Relaxed crystal structures

Li5Cu2Fe5O12 (C2), relaxed in r2SCAN+U+rVV10:
{"group": "C2", "cell": {"a": 5.3, "b": 8.649, "c": 9.635, "beta": 96.39}, "sites": [["Li", "2a", 0, 0, 0], ["Li", "4c", 0.2222, 0.8292, 0.2347], ["Li", "4c", 0.2366, 0.5099, 0.2335], ["Cu", "2a", 0, 0.67, 0], ["Cu", "2b", 0, 0.1661, 0.5], ["Fe", "2a", 0, 0.3357, 0], ["Fe", "2b", 0, 0.4985, 0.5], ["Fe", "2b", 0, 0.8323, 0.5], ["Fe", "4c", 0.24, 0.1637, 0.2397], ["O", "4c", 0.0854, 0.6659, 0.369], ["O", "4c", 0.0925, 0.1746, 0.8641], ["O", "4c", 0.1209, 0.5046, 0.8785], ["O", "4c", 0.143, 0.8284, 0.8814], ["O", "4c", 0.142, 0.0017, 0.3859], ["O", "4c", 0.146, 0.3306, 0.3893]]}

Li5Cu2Fe5O12 (Imm2), relaxed in r2SCAN+U+rVV10:
{"group": "Imm2", "cell": {"a": 12.501, "b": 4.017, "c": 8.644}, "sites": [["Cu", "2a", 0, 0, 0], ["Cu", "2a", 0, 0, 0.5041], ["Fe", "4c", 0.3327, 0, -0.0061], ["Li", "4c", 0.3376, 0, 0.5046], ["Fe", "2b", 0, 0.5, 0.235], ["Fe", "4c", 0.1649, 0, 0.7585], ["Li", "2b", 0, 0.5, 0.7748], ["Li", "4c", 0.1667, 0, 0.2267], ["O", "2a", 0, 0, 0.2287], ["O", "2a", 0, 0, 0.7709], ["O", "4c", 0.3351, 0, 0.2316], ["O", "4c", 0.3342, 0, 0.7582], ["O", "2b", 0, 0.5, 0.0099], ["O", "2b", 0, 0.5, 0.4778], ["O", "4c", 0.1555, 0, 0.5161], ["O", "4c", 0.1799, 0, 0.9833]]}

Ag2CuCoO4 (P2/m), relaxed in r2SCAN+U+rVV10:
{"group": "P2/m", "cell": {"a": 5.036, "b": 2.894, "c": 6.349, "beta": 105.41}, "sites": [["Ag", "1a", 0, 0, 0], ["Ag", "1e", 0.5, 0.5, 0], ["Cu", "1f", 0, 0.5, 0.5], ["Co", "1g", 0.5, 0, 0.5], ["O", "2m", 0.1242, 0, 0.3378], ["O", "2n", 0.3975, 0.5, 0.66]]}

Ag2CuCoO4 (P2/m), no spin, relaxed in r2SCAN+U+rVV10:
{"group": "P2/m", "cell": {"a": 5.191, "b": 2.847, "c": 6.336, "beta": 105.93}, "sites": [["Ag", "1a", 0, 0, 0], ["Ag", "1e", 0.5, 0.5, 0], ["Cu", "1f", 0, 0.5, 0.5], ["Co", "1g", 0.5, 0, 0.5], ["O", "2m", 0.1259, 0, 0.351], ["O", "2n", 0.4307, 0.5, 0.6716]]}

Ca2Cu(PO4)2 (P-1), relaxed in r2SCAN+U+rVV10:
{"group": "P-1", "cell": {"a": 4.711, "b": 5.685, "c": 6.604, "alpha": 78.64, "beta": 87.4, "gamma": 72.43}, "sites": [["Ca", "2i", 0.3032, 0.3143, 0.3307], ["Cu", "1a", 0, 0, 0], ["P", "2i", 0.3761, 0.2821, 0.7963], ["O", "2i", 0.2308, 0.5428, 0.6611], ["O", "2i", 0.2201, 0.2373, 1.0049], ["O", "2i", 0.3022, 0.7214, 0.1593], ["O", "2i", 0.3653, 0.0825, 0.6736]]}
